Relaxed structures from a DFT study of atomic F adsorbed on Mo(321) precovered with 7.2 F per nm²

They can include metastable forms and reference structures, such as a clean host or a free molecule. Learned potentials proposed many of the starting structures, and made any amorphous part.

A slab (F9Mo66), relaxed in rev-vdW-DF2 with the first 30 atoms held:
75
Lattice="9.9571 0 0 -1.9914 11.1768 0 0 0 22.5" pbc="T T F"
Mo 0 0 6
Mo 7.966 1.863 6
Mo 5.974 3.726 6
Mo 3.983 5.588 6
Mo 1.991 7.451 6
Mo 0 9.314 6
Mo 2.987 0.532 6.841
Mo 0.996 2.395 6.841
Mo 8.961 4.258 6.841
Mo 6.97 6.121 6.841
Mo 4.978 7.983 6.841
Mo 2.987 9.846 6.841
Mo 5.974 1.065 7.683
Mo 3.983 2.927 7.683
Mo 1.991 4.79 7.683
Mo 0 6.653 7.683
Mo 7.966 8.516 7.683
Mo 5.974 10.379 7.683
Mo 8.961 1.597 8.525
Mo 6.97 3.46 8.525
Mo 4.978 5.322 8.525
Mo 2.987 7.185 8.525
Mo 0.996 9.048 8.525
Mo -0.996 10.911 8.525
Mo 3.983 0.266 9.366
Mo 1.991 2.129 9.366
Mo 0 3.992 9.366
Mo 7.966 5.854 9.366
Mo 5.974 7.717 9.366
Mo 3.983 9.58 9.366
Mo 6.999 0.809 10.215
Mo 4.996 2.674 10.218
Mo 3.016 4.534 10.215
Mo 1.013 6.399 10.218
Mo -0.967 8.26 10.215
Mo 6.987 10.125 10.218
Mo 0.042 1.311 11.08
Mo 8.009 3.169 11.072
Mo 6.017 5.037 11.08
Mo 4.027 6.895 11.072
Mo 2.034 8.762 11.08
Mo 0.044 10.62 11.072
Mo 2.994 1.895 11.853
Mo 0.993 3.722 11.877
Mo -0.989 5.62 11.853
Mo 6.967 7.448 11.877
Mo 4.985 9.346 11.853
Mo 2.985 11.173 11.877
Mo 5.942 2.304 12.723
Mo 1.959 6.029 12.723
Mo 7.933 9.755 12.723
Mo 7.922 0.458 12.786
Mo 3.939 4.183 12.786
Mo -0.044 7.909 12.786
Mo 1.026 1.055 13.47
Mo 8.954 3.081 13.494
Mo 7 4.781 13.47
Mo 4.971 6.807 13.494
Mo 3.017 8.507 13.47
Mo 0.988 10.532 13.494
Mo 3.994 1.559 14.372
Mo 2.013 3.43 14.366
Mo 0.012 5.285 14.372
Mo 7.987 7.155 14.366
Mo 5.986 9.01 14.372
Mo 4.005 10.881 14.366
F 9.11 1.342 14.694
F 5.127 5.068 14.694
F 1.144 8.793 14.694
F 5.19 0.831 15.903
F 3.167 2.664 15.91
F 1.207 4.556 15.903
F -0.815 6.391 15.91
F 7.181 8.282 15.903
F 5.16 10.117 15.91

A slab (F9Mo66), relaxed in rev-vdW-DF2 with the first 30 atoms held:
75
Lattice="9.9571 0 0 -1.9914 11.1768 0 0 0 22.5" pbc="T T F"
Mo 0 0 6
Mo 7.966 1.863 6
Mo 5.974 3.726 6
Mo 3.983 5.588 6
Mo 1.991 7.451 6
Mo 0 9.314 6
Mo 2.987 0.532 6.841
Mo 0.996 2.395 6.841
Mo 8.961 4.258 6.841
Mo 6.97 6.121 6.841
Mo 4.978 7.983 6.841
Mo 2.987 9.846 6.841
Mo 5.974 1.065 7.683
Mo 3.983 2.927 7.683
Mo 1.991 4.79 7.683
Mo 0 6.653 7.683
Mo 7.966 8.516 7.683
Mo 5.974 10.379 7.683
Mo 8.961 1.597 8.525
Mo 6.97 3.46 8.525
Mo 4.978 5.322 8.525
Mo 2.987 7.185 8.525
Mo 0.996 9.048 8.525
Mo -0.996 10.911 8.525
Mo 3.983 0.266 9.366
Mo 1.991 2.129 9.366
Mo 0 3.992 9.366
Mo 7.966 5.854 9.366
Mo 5.974 7.717 9.366
Mo 3.983 9.58 9.366
Mo 6.999 0.809 10.215
Mo 4.996 2.674 10.218
Mo 3.016 4.534 10.215
Mo 1.013 6.399 10.218
Mo -0.967 8.26 10.215
Mo 6.987 10.125 10.218
Mo 0.042 1.312 11.08
Mo 8.009 3.169 11.072
Mo 6.017 5.037 11.08
Mo 4.027 6.894 11.072
Mo 2.034 8.763 11.08
Mo 0.044 10.62 11.072
Mo 2.994 1.895 11.853
Mo 0.993 3.722 11.877
Mo -0.989 5.621 11.853
Mo 6.967 7.448 11.877
Mo 4.985 9.346 11.853
Mo 2.984 11.174 11.877
Mo 5.942 2.304 12.723
Mo 1.959 6.03 12.723
Mo 7.933 9.755 12.723
Mo 7.92 0.458 12.786
Mo 3.937 4.183 12.786
Mo -0.046 7.909 12.786
Mo 1.026 1.055 13.469
Mo 8.953 3.082 13.493
Mo 7 4.78 13.469
Mo 4.97 6.808 13.493
Mo 3.017 8.506 13.469
Mo 0.987 10.533 13.493
Mo 3.994 1.557 14.373
Mo 2.013 3.429 14.365
Mo 0.011 5.283 14.373
Mo 7.987 7.154 14.365
Mo 5.985 9.008 14.373
Mo 4.004 10.88 14.365
F 9.112 1.344 14.693
F 5.128 5.07 14.692
F 1.146 8.795 14.692
F 5.194 0.834 15.902
F 3.159 2.654 15.912
F 1.212 4.56 15.902
F -0.824 6.38 15.912
F 7.186 8.285 15.902
F 5.15 10.104 15.912

A slab (F9Mo66), relaxed in rev-vdW-DF2 with the first 30 atoms held:
75
Lattice="9.9571 0 0 -1.9914 11.1768 0 0 0 22.5" pbc="T T F"
Mo 0 0 6
Mo 7.966 1.863 6
Mo 5.974 3.726 6
Mo 3.983 5.588 6
Mo 1.991 7.451 6
Mo 0 9.314 6
Mo 2.987 0.532 6.841
Mo 0.996 2.395 6.841
Mo 8.961 4.258 6.841
Mo 6.97 6.121 6.841
Mo 4.978 7.983 6.841
Mo 2.987 9.846 6.841
Mo 5.974 1.065 7.683
Mo 3.983 2.927 7.683
Mo 1.991 4.79 7.683
Mo 0 6.653 7.683
Mo 7.966 8.516 7.683
Mo 5.974 10.379 7.683
Mo 8.961 1.597 8.525
Mo 6.97 3.46 8.525
Mo 4.978 5.322 8.525
Mo 2.987 7.185 8.525
Mo 0.996 9.048 8.525
Mo -0.996 10.911 8.525
Mo 3.983 0.266 9.366
Mo 1.991 2.129 9.366
Mo 0 3.992 9.366
Mo 7.966 5.854 9.366
Mo 5.974 7.717 9.366
Mo 3.983 9.58 9.366
Mo 6.99 0.814 10.206
Mo 4.998 2.672 10.217
Mo 3.006 4.541 10.219
Mo 1.024 6.401 10.223
Mo -0.975 8.257 10.221
Mo 6.996 10.125 10.215
Mo 0.042 1.311 11.052
Mo 8.003 3.174 11.078
Mo 6.018 5.036 11.074
Mo 4.024 6.907 11.089
Mo 2.039 8.751 11.106
Mo 0.048 10.615 11.074
Mo 2.983 1.88 11.848
Mo 4.981 0.023 11.864
Mo 0.995 3.74 11.864
Mo -0.994 5.598 11.885
Mo 6.983 7.477 11.85
Mo 4.987 9.32 11.868
Mo 7.955 0.438 12.734
Mo 3.949 4.161 12.74
Mo 5.939 2.308 12.753
Mo 1.946 6.004 12.779
Mo -0.054 7.904 12.759
Mo 7.936 9.799 12.757
Mo 0.988 1.134 13.437
Mo 8.976 2.93 13.463
Mo 6.959 4.926 13.497
Mo 5.004 6.648 13.468
Mo 3.05 8.636 13.548
Mo 1.019 10.504 13.48
Mo 3.958 1.527 14.372
Mo 1.983 3.405 14.376
Mo 0.015 5.279 14.37
Mo 7.933 7.122 14.382
Mo 6.01 9.038 14.367
Mo 4.029 10.876 14.37
F 7.104 3.188 14.694
F 3.147 6.867 14.695
F 1.083 8.748 14.658
F 5.181 0.824 15.894
F 3.121 2.618 15.918
F 1.156 4.501 15.919
F -0.777 6.438 15.89
F 7.112 8.222 15.925
F 5.22 10.165 15.914

A slab (F9Mo66), relaxed in rev-vdW-DF2 with the first 30 atoms held:
75
Lattice="9.9571 0 0 -1.9914 11.1768 0 0 0 22.5" pbc="T T F"
Mo 0 0 6
Mo 7.966 1.863 6
Mo 5.974 3.726 6
Mo 3.983 5.588 6
Mo 1.991 7.451 6
Mo 0 9.314 6
Mo 2.987 0.532 6.841
Mo 0.996 2.395 6.841
Mo 8.961 4.258 6.841
Mo 6.97 6.121 6.841
Mo 4.978 7.983 6.841
Mo 2.987 9.846 6.841
Mo 5.974 1.065 7.683
Mo 3.983 2.927 7.683
Mo 1.991 4.79 7.683
Mo 0 6.653 7.683
Mo 7.966 8.516 7.683
Mo 5.974 10.379 7.683
Mo 8.961 1.597 8.525
Mo 6.97 3.46 8.525
Mo 4.978 5.322 8.525
Mo 2.987 7.185 8.525
Mo 0.996 9.048 8.525
Mo -0.996 10.911 8.525
Mo 3.983 0.266 9.366
Mo 1.991 2.129 9.366
Mo 0 3.992 9.366
Mo 7.966 5.854 9.366
Mo 5.974 7.717 9.366
Mo 3.983 9.58 9.366
Mo 6.991 0.806 10.221
Mo 5.004 2.674 10.216
Mo 3.008 4.54 10.206
Mo 1.015 6.397 10.217
Mo -0.977 8.266 10.22
Mo 6.998 10.126 10.223
Mo 0.048 1.3 11.107
Mo 8.014 3.164 11.074
Mo 6.016 5.037 11.052
Mo 4.019 6.899 11.079
Mo 2.035 8.761 11.074
Mo 0.041 10.633 11.089
Mo -0.999 5.605 11.848
Mo 4.992 0.026 11.851
Mo 2.996 1.869 11.868
Mo 0.998 3.749 11.864
Mo 6.969 7.465 11.864
Mo 4.98 9.324 11.886
Mo 3.972 4.164 12.733
Mo -0.034 7.887 12.739
Mo 7.911 0.453 12.759
Mo 5.945 2.347 12.757
Mo 1.957 6.035 12.755
Mo 7.921 9.73 12.78
Mo 6.962 4.859 13.437
Mo 1.058 1.185 13.548
Mo 8.983 3.053 13.48
Mo 4.993 6.657 13.464
Mo 2.975 8.651 13.496
Mo 1.02 10.374 13.468
Mo 4.017 1.586 14.367
Mo 2.036 3.424 14.37
Mo -0.025 5.253 14.372
Mo 7.956 7.131 14.375
Mo 5.989 9.006 14.37
Mo 3.948 10.848 14.382
F 9.048 1.295 14.657
F 3.116 6.912 14.693
F -0.839 10.593 14.695
F 5.118 0.771 15.925
F 3.224 2.71 15.916
F 1.197 4.551 15.894
F -0.864 6.344 15.918
F 7.126 8.226 15.92
F 5.196 10.166 15.889

A slab (F9Mo66), relaxed in rev-vdW-DF2 with the first 30 atoms held:
75
Lattice="9.9571 0 0 -1.9914 11.1768 0 0 0 22.5" pbc="T T F"
Mo 0 0 6
Mo 7.966 1.863 6
Mo 5.974 3.726 6
Mo 3.983 5.588 6
Mo 1.991 7.451 6
Mo 0 9.314 6
Mo 2.987 0.532 6.841
Mo 0.996 2.395 6.841
Mo 8.961 4.258 6.841
Mo 6.97 6.121 6.841
Mo 4.978 7.983 6.841
Mo 2.987 9.846 6.841
Mo 5.974 1.065 7.683
Mo 3.983 2.927 7.683
Mo 1.991 4.79 7.683
Mo 0 6.653 7.683
Mo 7.966 8.516 7.683
Mo 5.974 10.379 7.683
Mo 8.961 1.597 8.525
Mo 6.97 3.46 8.525
Mo 4.978 5.322 8.525
Mo 2.987 7.185 8.525
Mo 0.996 9.048 8.525
Mo -0.996 10.911 8.525
Mo 3.983 0.266 9.366
Mo 1.991 2.129 9.366
Mo 0 3.992 9.366
Mo 7.966 5.854 9.366
Mo 5.974 7.717 9.366
Mo 3.983 9.58 9.366
Mo 6.998 0.812 10.223
Mo 5 2.668 10.221
Mo 3.013 4.536 10.215
Mo 1.016 6.402 10.205
Mo -0.976 8.26 10.217
Mo 6.989 10.129 10.219
Mo 0.041 1.318 11.088
Mo 8.014 3.162 11.106
Mo 6.023 5.026 11.073
Mo 4.025 6.899 11.052
Mo 2.029 8.762 11.078
Mo 0.044 10.623 11.074
Mo 6.967 7.468 11.848
Mo 4.981 0.009 11.885
Mo 3.001 1.888 11.85
Mo 1.005 3.731 11.868
Mo -0.993 5.611 11.864
Mo 4.978 9.327 11.863
Mo 1.981 6.026 12.733
Mo 7.933 9.749 12.739
Mo 7.922 0.415 12.78
Mo 5.921 2.315 12.759
Mo 3.954 4.209 12.757
Mo -0.034 7.896 12.754
Mo 4.971 6.721 13.437
Mo 1.022 1.059 13.467
Mo 9.024 3.047 13.548
Mo 6.993 4.915 13.48
Mo 3.003 8.519 13.463
Mo 0.985 10.514 13.495
Mo 3.95 1.532 14.382
Mo 2.027 3.447 14.367
Mo 0.046 5.285 14.37
Mo 7.942 7.114 14.372
Mo 5.966 8.992 14.375
Mo 3.999 10.867 14.37
F 9.119 1.278 14.694
F 7.057 3.157 14.656
F 1.126 8.774 14.691
F 5.199 0.851 15.889
F 3.13 2.633 15.925
F 1.234 4.57 15.916
F -0.793 6.411 15.894
F 7.103 8.204 15.918
F 5.138 10.088 15.919
